Relaxed structures from a DFT study of these cases:
- a C dangling bond (backed by three Si) with added F near the interface of SiO2 on 4H-SiC(11-20)
- a C dangling bond (backed by three Si) near the interface of SiO2 on 4H-SiC(11-20)

They can include metastable forms and reference structures, such as a clean host or a free molecule. Learned potentials proposed many of the starting structures, and made any amorphous part.

A periodic cell (C80FH4O57Si106, net moment 1 μB), relaxed in r2SCAN:
248
Lattice="10.6618 0 0 0 10.0772 0 0.455 0.5969 26.1351" pbc="T T T"
C 8.1 2.119 0.507
Si 2.801 0.163 0.605
C 2.82 2.085 0.568
C 4.549 7.084 0.648
C 6.415 9.525 0.601
Si 8.116 0.217 0.7
Si 4.567 5.195 0.705
C 10.046 7.227 0.729
Si 6.34 7.629 0.651
C 1.081 9.52 0.733
Si 1.016 2.641 0.757
Si 6.326 2.73 0.754
C 0.929 4.537 0.765
C 6.333 4.602 0.801
Si 9.917 5.358 0.773
Si 1.172 7.675 0.875
Si 5.442 0.156 2.148
Si 9.018 2.734 2.124
Si 0.123 0.177 2.203
C 5.458 2.044 2.242
C 0.115 2.06 2.246
Si 3.693 2.675 2.167
C 3.681 4.559 2.224
C 7.267 7.113 2.21
Si 3.716 7.722 2.238
Si 9.043 7.777 2.224
C 3.669 9.624 2.176
C 9.01 9.664 2.213
C 9.024 4.626 2.256
Si 1.907 5.168 2.276
Si 7.245 5.23 2.295
C 1.979 7.038 2.357
Si 2.801 0.172 3.739
Si 8.118 0.2 3.745
C 2.792 2.067 3.716
C 8.131 2.093 3.705
C 1.025 9.614 3.731
C 6.35 9.623 3.708
Si 1.008 2.68 3.783
Si 6.351 2.687 3.768
C 1.012 4.563 3.807
C 6.346 4.578 3.8
Si 4.576 5.214 3.764
Si 9.906 5.217 3.797
C 4.609 7.109 3.76
C 9.911 7.119 3.775
Si 1.035 7.725 3.813
Si 6.374 7.74 3.754
Si 0.12 0.155 5.279
Si 5.456 0.171 5.277
C 0.121 2.055 5.311
C 5.466 2.066 5.298
Si 3.695 2.709 5.256
Si 9.013 2.693 5.282
C 3.691 4.591 5.295
C 9.012 4.58 5.324
Si 1.912 5.206 5.325
Si 7.236 5.212 5.326
C 1.922 7.091 5.332
C 7.247 7.107 5.301
Si 3.696 7.732 5.301
Si 9.017 7.739 5.311
C 3.687 9.615 5.278
C 8.997 9.629 5.28
Si 8.133 0.176 6.838
C 2.828 2.106 6.771
C 8.116 2.071 6.83
Si 6.342 2.686 6.845
Si 4.575 5.21 6.842
C 4.586 7.094 6.831
Si 6.355 7.735 6.838
C 0.974 9.555 6.765
C 6.362 9.621 6.818
Si 2.785 0.17 6.852
Si 1.011 2.698 6.851
C 1.016 4.585 6.866
C 6.349 4.576 6.863
Si 9.897 5.212 6.858
C 9.897 7.098 6.851
Si 1.015 7.714 6.85
F 1.903 0.795 8.386
C 5.465 2.058 8.397
C 10.716 2.111 8.412
Si 3.686 2.697 8.374
Si 8.978 2.716 8.383
C 3.693 4.585 8.394
C 9 4.594 8.397
Si 1.912 5.215 8.404
Si 7.233 5.222 8.394
C 1.915 7.108 8.402
C 7.239 7.111 8.383
Si 3.711 7.711 8.38
Si 9.02 7.736 8.389
C 3.772 9.554 8.377
C 9.01 9.619 8.383
Si 5.484 10.231 8.38
Si 0.153 10.254 8.395
C 8.113 2.067 9.941
Si 6.342 2.687 9.94
C 6.359 4.574 9.945
Si 4.584 5.207 9.937
Si 9.908 5.211 9.925
C 4.595 7.089 9.92
C 9.909 7.095 9.929
Si 6.365 7.732 9.924
C 6.361 9.62 9.938
Si 2.779 10.248 9.905
Si 8.133 10.247 9.927
C 2.826 2.107 9.979
Si 1.01 2.701 9.959
C 1.027 4.587 9.957
Si 1.023 7.717 9.955
C 0.971 9.563 10.02
Si 3.707 7.719 11.443
C 5.453 2.068 11.507
C 10.774 2.074 11.54
Si 3.685 2.708 11.474
Si 9.005 2.691 11.47
C 3.708 4.58 11.493
C 9.036 4.577 11.472
Si 1.935 5.213 11.492
Si 7.26 5.209 11.471
C 1.936 7.096 11.484
C 7.28 7.103 11.457
Si 9.052 7.736 11.469
C 3.683 9.604 11.476
C 9 9.623 11.481
Si 5.442 10.25 11.47
Si 10.778 10.242 11.513
C 4.656 7.046 12.926
C 2.746 2.037 12.953
C 8.086 2.044 13.024
Si 6.338 2.693 13.038
C 6.384 4.57 13.04
Si 4.607 5.174 13.023
Si 9.956 5.233 12.983
C 9.959 7.116 13.02
Si 1.082 7.747 13.028
Si 6.392 7.739 12.969
C 6.311 9.63 13.012
Si 2.776 10.233 13.005
Si 8.089 10.225 13.011
Si 1.019 2.727 13.081
C 1.087 4.621 13.071
C 1.008 9.622 13.054
Si 3.87 7.681 14.426
Si 3.558 2.608 14.469
Si 8.981 2.735 14.464
C 9.047 4.613 14.498
Si 7.3 5.3 14.513
C 7.27 7.158 14.52
Si 9.03 7.703 14.546
C 3.724 9.533 14.515
C 8.995 9.559 14.495
Si 10.707 10.217 14.548
C 5.364 2.034 14.616
C 10.726 2.037 14.615
C 3.734 4.504 14.613
Si 1.996 5.332 14.618
C 2.085 7.215 14.556
Si 5.474 10.209 14.607
H 8.504 9.932 15.401
H 2.893 2.098 15.684
O 4.767 7.258 15.764
O 3.063 9.491 15.83
O 5.505 2.697 15.886
O 6.449 4.999 15.881
O 0.97 5.06 15.85
Si 10.023 5.315 15.938
O 9.71 6.926 15.874
O 0.563 9.472 15.909
O 6.212 9.456 15.868
O 8.452 2.344 15.985
O 0.34 2.435 16.019
Si 4.992 4.303 16.008
Si 6.309 7.807 15.997
Si 1.786 8.412 15.987
Si 9.683 2.807 16.969
O 9.606 4.427 17.242
O 4.357 4.608 17.443
O 6.954 7.462 17.447
O 1.668 7.595 17.364
O 9.672 2.056 18.361
Si 7.175 8.109 18.932
Si 4.558 4.267 19.005
Si 1.739 7.78 18.965
O 8.618 8.863 18.978
O 5.867 9.045 19.147
O 3.318 8.02 19.226
O 3.993 2.802 19.286
O 6.128 4.3 19.357
O 0.641 8.909 19.365
O 3.719 10.419 19.615
O 1.405 6.457 19.845
Si 9.314 2.097 19.935
O 3.761 5.313 19.913
Si 4.417 9.012 19.859
Si 9.843 9.194 20.011
Si 3.298 1.729 20.244
O 1.706 1.975 20.245
O 7.762 2.428 20.177
O 7.203 7.07 20.16
O 9.695 0.646 20.483
O 10.17 3.198 20.744
Si 6.876 3.68 20.658
Si 2.472 5.691 20.807
Si 0.995 2.962 21.311
O 7.744 4.848 21.337
O 1.759 4.381 21.404
O 9.726 8.374 21.388
O 4.61 8.636 21.417
Si 7.179 6.332 21.601
O 5.789 3.244 21.747
O 3.713 1.767 21.801
O 3.02 6.607 22.031
O 5.658 6.338 22.167
Si 4.417 7.357 22.39
Si 4.995 2.198 22.666
O 8.111 6.986 22.747
O 1.015 2.282 22.789
Si 8.988 8.34 22.819
O 5.905 0.918 22.971
O 7.994 9.572 23.117
Si 7.197 0.658 23.91
O 8.078 2.026 23.912
O 4.421 7.888 23.908
O 4.531 2.894 24.033
O 10.04 3.772 24.032
O 10.135 8.271 23.962
Si 0.856 3.129 24.157
O 2.221 4.021 24.327
O 7.591 4.562 24.423
Si 8.643 3.304 24.734
Si 3.635 3.669 25.113
Si 3.963 8.354 25.374
Si 10.301 8.98 25.398
O 6.475 10.47 25.366
O 4.316 5.099 25.516
Si 7.766 5.797 25.493
O 7.448 7.422 25.454
O 0.968 9.956 25.507
O 3.87 9.994 25.464
O 9.148 10.117 25.512
O 0.755 2.453 25.628
H 6.013 2.887 25.725
O 9.376 5.652 25.669
O 2.473 7.746 25.692
H 1.911 5.532 26.031

A periodic cell (C80FH4O57Si106, charge -1), relaxed in r2SCAN:
248
Lattice="10.6618 0 0 0 10.0772 0 0.455 0.5969 26.1351" pbc="T T T"
C 8.103 2.117 0.507
Si 2.803 0.159 0.609
C 2.822 2.083 0.569
C 4.553 7.082 0.647
C 6.419 9.523 0.603
Si 8.119 0.213 0.703
Si 4.571 5.193 0.709
C 10.049 7.225 0.728
Si 6.344 7.627 0.654
C 1.084 9.518 0.734
Si 1.018 2.638 0.762
Si 6.329 2.728 0.758
C 0.932 4.534 0.766
C 6.337 4.6 0.803
Si 9.921 5.355 0.778
Si 1.175 7.673 0.877
Si 9.021 2.732 2.13
Si 0.126 0.173 2.206
Si 5.445 0.153 2.152
C 5.461 2.042 2.242
C 0.118 2.058 2.247
Si 3.696 2.672 2.173
C 3.684 4.557 2.224
C 7.27 7.111 2.209
Si 3.718 7.719 2.242
Si 9.046 7.775 2.228
C 3.672 9.622 2.176
C 9.013 9.662 2.213
C 9.027 4.624 2.257
Si 1.911 5.165 2.281
Si 7.249 5.227 2.301
C 1.982 7.035 2.357
Si 2.802 0.169 3.743
Si 8.12 0.197 3.748
C 2.795 2.064 3.715
C 8.133 2.091 3.704
C 1.027 9.611 3.731
C 6.353 9.62 3.708
Si 1.011 2.678 3.788
Si 6.354 2.685 3.773
C 1.015 4.56 3.806
C 6.349 4.576 3.8
Si 4.579 5.212 3.77
Si 9.909 5.214 3.803
C 4.612 7.107 3.759
C 9.914 7.117 3.774
Si 1.037 7.723 3.816
Si 6.377 7.738 3.758
Si 0.121 0.152 5.281
Si 5.457 0.169 5.28
C 0.124 2.053 5.31
C 5.469 2.064 5.297
Si 3.698 2.707 5.261
Si 9.016 2.69 5.288
C 3.693 4.59 5.294
C 9.014 4.579 5.322
Si 1.915 5.203 5.33
Si 7.239 5.209 5.332
C 1.923 7.089 5.331
C 7.248 7.105 5.3
Si 3.696 7.731 5.304
Si 9.018 7.737 5.314
C 3.688 9.613 5.277
C 8.999 9.627 5.279
Si 8.133 0.174 6.839
C 2.828 2.107 6.769
C 8.117 2.07 6.828
Si 4.576 5.207 6.846
C 4.585 7.092 6.83
C 9.896 7.097 6.85
Si 6.353 7.733 6.839
C 0.972 9.553 6.765
C 6.362 9.62 6.817
Si 2.783 0.17 6.856
Si 1.012 2.696 6.857
Si 6.343 2.684 6.851
C 1.016 4.585 6.864
C 6.349 4.575 6.861
Si 9.898 5.21 6.863
Si 1.014 7.712 6.851
F 1.901 0.796 8.378
C 5.465 2.058 8.396
C 10.715 2.112 8.409
Si 3.686 2.695 8.38
Si 8.978 2.714 8.389
C 3.692 4.584 8.393
C 8.998 4.595 8.395
Si 1.911 5.213 8.407
Si 7.231 5.219 8.399
C 1.913 7.107 8.401
C 7.236 7.111 8.382
Si 3.709 7.711 8.379
Si 9.016 7.736 8.389
C 3.77 9.553 8.379
C 9.007 9.619 8.383
Si 5.482 10.23 8.38
Si 0.151 10.253 8.392
C 8.109 2.069 9.938
Si 6.337 2.684 9.948
C 6.355 4.575 9.943
Si 4.581 5.205 9.94
Si 9.905 5.21 9.927
C 4.59 7.089 9.918
C 9.905 7.096 9.927
Si 6.359 7.734 9.923
C 6.355 9.621 9.938
Si 2.778 10.247 9.904
Si 8.128 10.248 9.925
C 2.824 2.106 9.976
Si 1.01 2.698 9.963
C 1.023 4.587 9.955
Si 1.018 7.719 9.953
C 0.968 9.565 10.018
Si 3.7 7.72 11.44
C 5.449 2.072 11.507
C 10.769 2.075 11.534
Si 3.681 2.705 11.48
Si 9.002 2.688 11.472
C 3.701 4.579 11.491
C 9.03 4.578 11.468
Si 1.93 5.211 11.493
Si 7.253 5.208 11.473
C 1.929 7.096 11.481
C 7.274 7.105 11.455
Si 9.044 7.739 11.466
C 3.677 9.604 11.475
C 8.993 9.624 11.479
Si 10.772 10.242 11.508
Si 5.435 10.254 11.469
C 4.649 7.045 12.922
C 2.736 2.039 12.951
C 8.084 2.05 13.014
C 6.378 4.574 13.038
Si 4.599 5.173 13.023
Si 9.948 5.232 12.979
C 9.951 7.115 13.016
Si 1.073 7.747 13.024
Si 6.38 7.746 12.964
C 6.301 9.635 13.01
Si 2.767 10.234 13.004
Si 8.078 10.229 13.005
Si 1.016 2.722 13.079
Si 6.333 2.69 13.056
C 1.078 4.62 13.069
C 0.999 9.622 13.052
Si 3.855 7.686 14.415
Si 3.565 2.596 14.47
Si 8.973 2.732 14.456
C 9.036 4.613 14.495
Si 7.286 5.304 14.509
C 7.261 7.164 14.514
Si 9.02 7.706 14.538
C 3.718 9.526 14.505
C 8.986 9.56 14.489
Si 10.697 10.218 14.542
C 5.356 2.043 14.59
C 10.715 2.037 14.611
C 3.724 4.504 14.611
Si 1.989 5.328 14.614
C 2.072 7.208 14.552
Si 5.446 10.224 14.599
H 8.49 9.932 15.394
H 2.881 2.096 15.678
O 0.959 5.058 15.848
O 4.756 7.265 15.757
O 3.05 9.481 15.833
O 5.476 2.703 15.905
O 6.437 5.017 15.879
Si 10.013 5.317 15.928
O 9.698 6.927 15.87
O 0.55 9.467 15.906
O 6.197 9.467 15.861
O 8.441 2.348 15.982
O 0.332 2.434 16.024
Si 4.988 4.294 16.001
Si 6.294 7.819 15.98
Si 1.776 8.408 15.973
Si 9.672 2.812 16.958
O 9.596 4.432 17.24
O 4.357 4.629 17.442
O 6.941 7.48 17.44
O 1.656 7.595 17.359
O 9.657 2.067 18.359
Si 7.17 8.119 18.919
Si 4.559 4.276 18.993
Si 1.735 7.782 18.953
O 8.614 8.872 18.978
O 3.316 8.023 19.222
O 5.865 9.057 19.156
O 3.998 2.81 19.288
O 6.128 4.305 19.36
O 0.641 8.912 19.366
O 3.71 10.424 19.612
O 1.406 6.462 19.842
Si 9.312 2.105 19.93
O 3.764 5.315 19.917
Si 4.411 9.018 19.855
Si 9.842 9.202 20.006
O 7.203 7.076 20.149
Si 3.3 1.737 20.24
O 1.708 1.985 20.245
O 7.76 2.431 20.192
O 9.699 0.654 20.478
O 10.169 3.203 20.744
Si 6.873 3.687 20.659
Si 2.473 5.697 20.803
Si 0.994 2.97 21.311
O 7.742 4.857 21.335
O 1.756 4.389 21.404
O 9.728 8.384 21.386
O 4.598 8.646 21.415
Si 7.177 6.343 21.591
O 3.718 1.769 21.797
O 5.789 3.254 21.753
O 3.018 6.611 22.03
O 5.657 6.351 22.158
Si 4.413 7.365 22.387
Si 4.997 2.202 22.667
O 8.109 6.996 22.737
O 1.018 2.288 22.788
Si 8.99 8.346 22.817
O 5.91 0.923 22.97
O 7.996 9.579 23.114
Si 7.2 0.663 23.913
O 8.082 2.029 23.912
O 4.421 7.892 23.907
O 4.529 2.892 24.034
O 10.044 3.771 24.033
O 10.135 8.273 23.961
Si 0.861 3.131 24.16
O 2.226 4.021 24.326
O 7.597 4.564 24.423
Si 8.647 3.304 24.741
Si 3.637 3.667 25.119
Si 3.966 8.353 25.377
Si 10.303 8.979 25.4
O 6.478 10.469 25.365
O 4.321 5.097 25.516
Si 7.77 5.795 25.499
O 7.451 7.419 25.454
O 0.97 9.954 25.503
O 3.873 9.992 25.464
O 9.149 10.116 25.51
O 0.759 2.452 25.627
H 6.016 2.889 25.727
O 9.38 5.65 25.67
O 2.476 7.745 25.69
H 1.914 5.531 26.032

A periodic cell (C80FH4O57Si106, net moment 1 μB), relaxed in r2SCAN:
248
Lattice="10.6618 0 0 0 10.0772 0 0.455 0.5969 26.1351" pbc="T T T"
C 8.122 2.102 0.501
Si 2.824 0.144 0.585
C 2.84 2.066 0.567
C 4.573 7.064 0.63
Si 6.365 7.611 0.634
C 6.44 9.508 0.585
Si 8.141 0.2 0.686
Si 6.349 2.713 0.745
Si 4.59 5.175 0.693
C 10.071 7.209 0.718
C 1.107 9.501 0.73
Si 1.037 2.622 0.753
C 0.951 4.518 0.761
C 6.356 4.584 0.792
Si 9.94 5.34 0.764
Si 1.195 7.657 0.864
Si 5.472 0.137 2.125
Si 9.039 2.718 2.117
C 3.7 9.602 2.149
Si 0.148 0.16 2.199
C 0.137 2.044 2.246
C 5.48 2.025 2.235
Si 3.716 2.655 2.163
C 3.703 4.538 2.215
C 9.046 4.608 2.249
C 7.293 7.094 2.193
Si 3.742 7.698 2.216
Si 9.069 7.759 2.21
C 9.037 9.647 2.201
Si 1.93 5.151 2.269
Si 7.268 5.21 2.284
C 2.005 7.021 2.349
Si 2.826 0.151 3.69
Si 8.157 0.184 3.731
C 2.811 2.042 3.719
C 8.153 2.077 3.703
C 4.635 7.079 3.736
Si 6.405 7.715 3.734
C 1.055 9.598 3.738
C 6.386 9.6 3.683
Si 1.03 2.67 3.779
Si 6.369 2.668 3.761
C 1.035 4.551 3.802
C 6.367 4.557 3.792
Si 4.595 5.179 3.757
Si 9.929 5.202 3.789
C 9.94 7.103 3.761
Si 1.058 7.708 3.801
Si 5.501 0.153 5.235
C 3.723 9.589 5.216
Si 0.162 0.164 5.286
C 5.479 2.044 5.296
C 0.146 2.054 5.314
Si 3.698 2.664 5.274
Si 9.034 2.687 5.279
C 3.697 4.545 5.292
C 9.038 4.573 5.318
Si 1.925 5.191 5.328
Si 7.262 5.19 5.316
C 1.939 7.09 5.333
C 7.286 7.085 5.277
Si 3.723 7.694 5.263
Si 9.053 7.725 5.295
C 9.058 9.616 5.266
Si 2.795 0.17 6.713
C 6.441 9.594 6.746
Si 8.186 0.168 6.805
C 2.801 2.048 6.829
C 8.143 2.06 6.826
Si 6.363 2.672 6.841
Si 4.599 5.151 6.825
C 4.636 7.022 6.761
C 9.925 7.11 6.848
Si 6.398 7.702 6.805
C 1.036 9.619 6.846
Si 1.02 2.685 6.864
C 1.031 4.575 6.867
C 6.374 4.552 6.853
Si 9.916 5.211 6.859
Si 1.042 7.728 6.861
C 3.929 9.446 7.951
Si 3.749 7.601 8.274
Si 5.602 10.236 8.274
C 5.458 2.042 8.383
C 10.79 2.083 8.415
Si 3.669 2.658 8.4
Si 9.011 2.697 8.388
C 3.692 4.564 8.388
C 9.019 4.587 8.392
Si 1.913 5.213 8.408
Si 7.242 5.21 8.395
C 1.937 7.12 8.393
C 7.248 7.109 8.373
Si 9.027 7.744 8.388
C 9.012 9.633 8.378
Si 10.796 10.262 8.409
F 3.478 9.771 9.356
C 8.107 2.084 9.932
Si 6.327 2.694 9.947
C 6.344 4.589 9.936
Si 4.571 5.223 9.939
Si 9.892 5.241 9.933
C 4.568 7.133 9.895
C 9.905 7.127 9.928
Si 6.35 7.746 9.913
Si 1.021 7.754 9.942
C 6.313 9.635 9.912
Si 8.109 10.264 9.935
C 2.742 2.145 9.972
Si 0.972 2.756 9.98
C 1.006 4.628 9.954
C 0.908 9.622 9.974
Si 2.438 0.404 10.535
C 7.25 7.132 11.45
C 5.418 2.098 11.498
C 10.735 2.126 11.543
Si 3.648 2.749 11.495
Si 8.971 2.724 11.486
C 3.682 4.618 11.491
C 9.008 4.611 11.468
Si 7.232 5.235 11.477
Si 1.908 5.252 11.501
C 1.905 7.143 11.483
Si 3.677 7.757 11.467
Si 9.026 7.767 11.474
C 8.958 9.651 11.493
Si 5.399 10.28 11.498
Si 10.742 10.299 11.539
C 3.651 9.627 11.682
C 4.623 7.074 12.933
C 2.71 2.085 12.981
C 8.056 2.078 13.019
C 6.355 4.601 13.037
Si 4.579 5.205 13.04
Si 9.925 5.263 12.988
C 9.924 7.144 13.019
Si 1.041 7.779 13.047
Si 6.356 7.775 12.971
C 6.277 9.665 13.028
Si 8.049 10.256 13.027
Si 6.305 2.717 13.063
Si 0.988 2.762 13.101
C 1.058 4.66 13.072
C 0.943 9.643 13.089
Si 2.707 10.278 13.149
Si 3.83 7.722 14.441
Si 3.547 2.641 14.498
Si 8.946 2.761 14.469
C 9.015 4.64 14.498
Si 7.268 5.331 14.513
C 7.24 7.188 14.511
Si 8.994 7.732 14.548
C 8.951 9.588 14.518
C 5.334 2.073 14.598
C 10.688 2.064 14.625
C 3.707 4.542 14.626
Si 1.969 5.362 14.628
C 2.047 7.239 14.566
C 3.673 9.563 14.62
Si 10.656 10.241 14.578
Si 5.416 10.251 14.633
H 8.437 9.947 15.417
H 2.859 2.126 15.698
O 4.748 7.268 15.757
O 5.452 2.735 15.91
O 6.426 5.039 15.883
O 0.935 5.077 15.851
Si 9.99 5.342 15.939
O 9.679 6.953 15.871
O 0.559 9.505 15.925
O 6.186 9.483 15.874
O 8.413 2.376 15.991
O 0.303 2.466 16.031
Si 4.973 4.33 16.018
Si 6.28 7.833 15.99
Si 1.756 8.413 16.024
O 3.077 9.434 15.972
Si 9.646 2.838 16.972
O 9.568 4.459 17.247
O 6.94 7.483 17.436
O 1.595 7.562 17.379
O 4.342 4.653 17.457
O 9.648 2.083 18.365
Si 7.167 8.122 18.919
Si 4.546 4.269 19.003
Si 1.72 7.768 18.971
O 8.612 8.874 18.971
O 5.855 9.051 19.148
O 3.308 8 19.203
O 4.011 2.786 19.267
O 6.116 4.312 19.365
O 0.643 8.916 19.375
O 3.68 10.403 19.604
Si 4.396 9.003 19.839
Si 9.3 2.101 19.938
O 3.735 5.282 19.938
O 1.39 6.459 19.874
Si 9.838 9.199 20.003
O 7.208 7.079 20.148
Si 3.297 1.727 20.224
O 1.708 1.999 20.234
O 7.746 2.424 20.186
O 9.689 0.649 20.479
Si 6.868 3.685 20.656
O 10.156 3.189 20.763
Si 2.454 5.683 20.828
Si 0.987 2.959 21.316
O 7.749 4.85 21.325
O 1.729 4.386 21.44
O 9.725 8.371 21.377
O 4.586 8.629 21.4
Si 7.184 6.335 21.582
O 3.723 1.76 21.782
O 5.792 3.255 21.759
O 3.017 6.595 22.048
O 5.662 6.337 22.146
Si 4.418 7.349 22.373
Si 5.001 2.187 22.652
O 8.114 6.978 22.739
O 1.027 2.258 22.788
Si 8.997 8.327 22.809
O 5.918 0.909 22.954
O 8.006 9.56 23.114
Si 7.206 0.648 23.894
O 8.094 2.01 23.906
O 4.446 7.877 23.895
O 4.538 2.858 24.034
O 10.061 3.755 24.033
O 10.149 8.255 23.95
Si 0.874 3.106 24.154
O 2.237 4 24.33
O 7.611 4.545 24.415
Si 8.662 3.286 24.724
Si 3.652 3.648 25.108
O 7.472 7.404 25.442
Si 3.985 8.337 25.357
Si 10.324 8.962 25.384
O 3.888 9.977 25.445
O 6.493 10.455 25.354
O 4.338 5.076 25.508
Si 7.789 5.779 25.481
O 0.992 9.936 25.503
O 9.175 10.102 25.502
O 0.773 2.432 25.628
H 6.034 2.867 25.718
O 9.398 5.635 25.662
O 2.497 7.726 25.683
H 1.934 5.511 26.026

A periodic cell (C80FH4O57Si106, charge -1), relaxed in r2SCAN:
248
Lattice="10.6618 0 0 0 10.0772 0 0.455 0.5969 26.1351" pbc="T T T"
C 8.105 2.115 0.507
Si 2.808 0.158 0.611
C 2.826 2.082 0.576
C 4.556 7.08 0.648
C 6.423 9.521 0.602
Si 8.123 0.212 0.701
Si 4.574 5.191 0.712
C 10.053 7.224 0.718
Si 6.347 7.625 0.653
C 1.088 9.518 0.732
Si 1.022 2.639 0.764
Si 6.332 2.726 0.76
C 0.936 4.534 0.765
C 6.339 4.598 0.803
Si 9.923 5.354 0.773
Si 1.177 7.673 0.873
Si 9.023 2.731 2.129
Si 0.131 0.173 2.205
Si 5.452 0.152 2.153
C 5.464 2.04 2.245
C 0.123 2.058 2.249
Si 3.7 2.672 2.182
C 3.687 4.555 2.228
C 7.273 7.109 2.205
Si 3.72 7.716 2.243
Si 9.051 7.773 2.218
C 3.679 9.62 2.179
C 9.019 9.66 2.21
C 9.03 4.622 2.252
Si 1.914 5.168 2.28
Si 7.252 5.226 2.3
C 1.985 7.037 2.352
Si 2.804 0.169 3.739
C 2.798 2.064 3.732
C 8.135 2.084 3.702
C 1.031 9.613 3.731
C 6.364 9.617 3.708
Si 8.135 0.192 3.751
Si 1.015 2.688 3.789
Si 6.356 2.683 3.776
C 1.021 4.567 3.805
C 6.351 4.574 3.8
Si 4.581 5.204 3.777
Si 9.912 5.215 3.798
C 4.614 7.102 3.76
C 9.917 7.117 3.756
Si 1.039 7.723 3.814
Si 6.379 7.734 3.755
Si 0.147 0.186 5.283
Si 5.469 0.167 5.274
C 0.129 2.074 5.31
C 5.471 2.062 5.306
Si 3.693 2.69 5.291
Si 9.017 2.694 5.279
C 3.694 4.578 5.309
C 9.016 4.567 5.309
Si 1.917 5.21 5.336
Si 7.247 5.209 5.33
C 1.931 7.099 5.326
C 7.248 7.106 5.291
Si 3.702 7.727 5.303
Si 9.021 7.726 5.297
C 3.704 9.616 5.271
C 9.019 9.628 5.291
Si 2.817 0.184 6.818
Si 8.113 0.189 6.837
C 2.815 2.076 6.832
C 8.13 2.08 6.824
Si 9.905 5.197 6.846
C 4.596 7.103 6.832
C 9.88 7.054 6.785
Si 6.365 7.729 6.839
C 6.344 9.618 6.818
C 1.07 9.681 6.767
Si 1.025 2.689 6.862
Si 6.357 2.691 6.853
C 1.03 4.573 6.866
C 6.358 4.579 6.862
Si 4.585 5.209 6.855
Si 1.034 7.733 6.866
C 5.477 2.06 8.396
C 10.796 2.085 8.409
Si 3.702 2.686 8.379
Si 9.019 2.692 8.389
C 3.712 4.56 8.393
C 9.022 4.577 8.396
Si 1.939 5.193 8.408
Si 7.25 5.214 8.399
C 1.995 7.049 8.403
C 7.238 7.104 8.383
Si 3.714 7.716 8.38
Si 9.025 7.733 8.39
F 0.145 8.399 8.393
C 3.686 9.616 8.38
C 8.931 9.683 8.383
Si 5.463 10.241 8.381
Si 10.795 10.26 8.395
C 2.807 2.072 9.91
C 8.124 2.078 9.943
Si 6.352 2.691 9.947
C 6.364 4.578 9.944
Si 4.59 5.206 9.933
Si 9.911 5.194 9.947
C 4.602 7.1 9.918
Si 1.036 7.733 9.944
Si 6.371 7.729 9.925
C 6.338 9.619 9.937
Si 2.808 10.258 9.942
Si 8.109 10.263 9.929
Si 1.021 2.691 9.958
C 1.036 4.574 9.956
C 9.889 7.05 9.996
C 1.058 9.689 10.022
Si 3.675 2.685 11.444
Si 3.706 7.714 11.443
C 5.451 2.068 11.496
C 10.773 2.094 11.537
Si 9.002 2.691 11.484
C 3.701 4.566 11.476
C 9.03 4.564 11.485
Si 1.932 5.215 11.49
Si 7.26 5.208 11.477
C 1.937 7.103 11.489
C 7.273 7.105 11.466
Si 9.046 7.727 11.487
C 3.692 9.604 11.481
C 9.012 9.624 11.47
Si 5.447 10.25 11.474
Si 10.795 10.275 11.51
C 2.738 2.037 12.928
C 4.649 7.038 12.923
C 8.085 2.042 13.02
C 6.379 4.571 13.039
Si 4.599 5.162 13.017
Si 9.95 5.231 12.988
C 9.954 7.114 13.04
Si 1.074 7.745 13.03
Si 6.382 7.74 12.97
C 6.311 9.63 13.011
Si 2.767 10.232 13.007
Si 8.091 10.223 13.004
Si 1.019 2.73 13.078
Si 6.333 2.687 13.053
C 1.083 4.625 13.071
C 1.001 9.622 13.054
Si 3.855 7.681 14.417
Si 3.566 2.594 14.451
Si 8.974 2.729 14.461
C 9.036 4.61 14.504
Si 7.286 5.301 14.514
C 7.262 7.161 14.522
C 3.724 9.523 14.503
C 8.99 9.559 14.497
Si 10.7 10.216 14.546
C 5.354 2.039 14.584
C 10.721 2.037 14.61
C 3.723 4.499 14.606
Si 1.989 5.329 14.617
C 2.074 7.209 14.558
Si 9.023 7.703 14.556
Si 5.452 10.221 14.598
H 8.491 9.939 15.395
H 2.869 2.084 15.647
O 4.755 7.263 15.76
O 3.057 9.483 15.83
O 5.47 2.696 15.901
O 6.433 5.009 15.882
O 0.959 5.058 15.851
Si 10.013 5.314 15.938
O 9.692 6.923 15.892
O 0.556 9.469 15.91
O 6.198 9.466 15.862
O 8.448 2.34 15.988
O 0.339 2.433 16.023
Si 4.985 4.287 15.999
Si 6.293 7.817 15.984
Si 1.782 8.409 15.977
Si 9.681 2.806 16.961
O 9.602 4.424 17.248
O 4.351 4.619 17.44
O 6.936 7.479 17.445
O 1.663 7.599 17.364
O 9.674 2.058 18.361
Si 7.168 8.123 18.922
Si 4.556 4.272 18.992
Si 1.736 7.786 18.958
O 8.613 8.874 18.976
O 3.318 8.018 19.232
O 5.864 9.063 19.158
O 4.014 2.798 19.287
O 6.124 4.316 19.362
O 0.642 8.917 19.367
O 3.698 10.418 19.624
O 1.401 6.467 19.848
Si 9.312 2.103 19.929
O 3.748 5.301 19.915
Si 4.411 9.017 19.861
Si 9.84 9.203 20.006
Si 3.302 1.738 20.244
O 1.712 1.999 20.244
O 7.76 2.437 20.174
O 7.201 7.083 20.154
O 9.692 0.653 20.485
O 10.165 3.2 20.748
Si 6.874 3.69 20.654
Si 2.466 5.698 20.807
Si 0.992 2.973 21.315
O 7.746 4.859 21.33
O 1.742 4.398 21.416
O 9.725 8.38 21.382
O 4.606 8.643 21.42
Si 7.179 6.342 21.592
O 3.719 1.776 21.801
O 5.797 3.252 21.752
O 3.021 6.611 22.03
O 5.658 6.344 22.16
Si 4.418 7.361 22.389
Si 5.001 2.204 22.668
O 8.111 6.994 22.74
O 1.02 2.285 22.789
Si 8.99 8.345 22.814
O 5.911 0.923 22.971
O 7.996 9.577 23.112
Si 7.202 0.662 23.913
O 8.084 2.028 23.91
O 4.428 7.889 23.909
O 4.536 2.894 24.037
O 10.047 3.768 24.035
O 10.14 8.278 23.954
Si 0.864 3.128 24.162
O 2.23 4.016 24.329
O 7.598 4.561 24.422
Si 8.649 3.302 24.74
Si 3.642 3.665 25.123
Si 3.971 8.351 25.378
Si 10.309 8.981 25.395
O 6.482 10.469 25.365
O 4.323 5.096 25.52
Si 7.771 5.793 25.497
O 7.452 7.417 25.451
O 0.975 9.956 25.501
O 3.879 9.991 25.467
O 9.153 10.116 25.507
O 0.763 2.451 25.631
H 6.019 2.885 25.73
O 9.382 5.649 25.666
O 2.479 7.745 25.685
H 1.919 5.529 26.031
